Relaxed surfaces of SmNiGa (Pnma)

Miller indices refer to the conventional cell with roughly a = 7.0 Å, b = 4.4 Å, c = 7.2 Å. A slab's termination, or an adsorbate's site, needn't be the most stable one. Unless it was free, the lattice is the bulk crystal's, which may come from another functional.

A (101) slab (8 Ga, 8 Ni and 8 Sm atoms), relaxed in RPBE:
24
Lattice="4.4037 0 0 0 10.3147 0 0 0 23.9638" pbc="T T F"
Sm 3.303 9.336 7.887
Sm 1.101 4.322 7.962
Ga 3.303 2.169 8.069
Ni 1.101 7.391 8.529
Ni 1.101 1.294 8.814
Ga 3.303 6.382 8.786
Ni 3.303 4.083 9.859
Ga 1.101 9.339 9.963
Ni 3.303 8.3 10.704
Ga 1.101 3.128 10.772
Sm 3.303 0.981 10.918
Sm 1.101 6.299 11.074
Sm 3.303 4.016 12.89
Sm 1.101 9.334 13.046
Ga 3.303 7.187 13.192
Ni 1.101 2.015 13.259
Ga 3.303 0.975 14.001
Ni 1.101 6.232 14.105
Ni 3.303 9.021 15.15
Ga 1.101 3.933 15.178
Ni 3.303 2.924 15.435
Ga 1.101 8.145 15.895
Sm 3.303 5.992 16.002
Sm 1.101 0.979 16.077

A (101) slab with N added as an adsorbate (16 Ga, 1 N, 16 Ni and 16 Sm atoms), relaxed in RPBE with the first 24 atoms held:
49
Lattice="8.8074 0 0 0 10.3147 0 0 0 23.9638" pbc="T T F"
Sm 3.303 9.336 6.637
Sm 7.707 9.336 6.637
Sm 1.101 4.322 6.712
Sm 5.505 4.322 6.712
Ga 3.303 2.169 6.819
Ga 7.707 2.169 6.819
Ni 1.101 7.391 7.279
Ni 5.505 7.391 7.279
Ga 3.303 6.382 7.536
Ga 7.707 6.382 7.536
Ni 1.101 1.294 7.564
Ni 5.505 1.294 7.564
Ni 3.303 4.083 8.609
Ni 7.707 4.083 8.609
Ga 1.101 9.339 8.713
Ga 5.505 9.339 8.713
Ga 1.101 3.128 9.522
Ga 5.505 3.128 9.522
Ni 3.303 8.3 9.454
Ni 7.707 8.3 9.454
Sm 3.303 0.981 9.668
Sm 7.707 0.981 9.668
Sm 1.101 6.299 9.824
Sm 5.505 6.299 9.824
Sm 3.303 4.013 11.739
Sm 7.707 3.955 11.67
Sm 1.08 9.317 11.781
Sm 5.526 9.317 11.781
Ni 1.083 1.931 11.926
Ni 5.523 1.931 11.926
Ga 7.707 7.12 11.939
Ga 3.303 7.216 12.103
Ga 3.303 1.025 12.702
Ga 7.707 0.96 12.756
Ni 1.077 6.074 12.831
Ni 5.528 6.074 12.831
Ni 7.707 8.928 13.824
Ga 1.138 3.81 13.987
Ga 5.468 3.81 13.987
Ni 3.303 9.188 14.046
Ni 7.707 2.907 14.242
Ni 3.303 2.796 14.401
Ga 1.143 8.026 14.528
Ga 5.463 8.026 14.528
Sm 7.707 5.904 14.737
N 3.303 0.748 14.819
Sm 3.303 5.836 14.824
Sm 1.052 0.863 14.948
Sm 5.554 0.863 14.948

A (101) slab with N added as an adsorbate (16 Ga, 1 N, 16 Ni and 16 Sm atoms), relaxed in RPBE with the first 24 atoms held:
49
Lattice="8.8074 0 0 0 10.3147 0 0 0 23.9638" pbc="T T F"
Sm 3.303 9.336 6.637
Sm 7.707 9.336 6.637
Sm 1.101 4.322 6.712
Sm 5.505 4.322 6.712
Ga 3.303 2.169 6.819
Ga 7.707 2.169 6.819
Ni 1.101 7.391 7.279
Ni 5.505 7.391 7.279
Ga 3.303 6.382 7.536
Ga 7.707 6.382 7.536
Ni 1.101 1.294 7.564
Ni 5.505 1.294 7.564
Ni 3.303 4.083 8.609
Ni 7.707 4.083 8.609
Ga 1.101 9.339 8.713
Ga 5.505 9.339 8.713
Ga 1.101 3.128 9.522
Ga 5.505 3.128 9.522
Ni 3.303 8.3 9.454
Ni 7.707 8.3 9.454
Sm 3.303 0.981 9.668
Sm 7.707 0.981 9.668
Sm 1.101 6.299 9.824
Sm 5.505 6.299 9.824
Sm 3.251 4.007 11.669
Sm 7.758 4.007 11.669
Sm 1.101 9.285 11.799
Sm 5.505 9.297 11.791
Ni 1.101 1.884 11.895
Ni 5.505 2.024 12.026
Ga 3.292 7.141 12.001
Ga 7.717 7.141 12.001
Ga 3.318 0.954 12.756
Ga 7.691 0.954 12.755
Ni 5.505 6.254 12.8
Ni 1.101 6.197 12.858
Ga 5.505 3.939 13.841
Ni 3.307 8.998 13.93
Ni 7.704 8.999 13.931
Ga 1.101 3.944 14.101
Ni 3.311 2.925 14.18
Ni 7.699 2.926 14.18
Ga 5.506 8.178 14.646
Ga 1.101 8.127 14.68
Sm 1.101 0.938 14.788
Sm 5.505 1.012 14.837
Sm 3.336 5.968 14.92
Sm 7.674 5.968 14.921
N 1.101 6.132 15.034
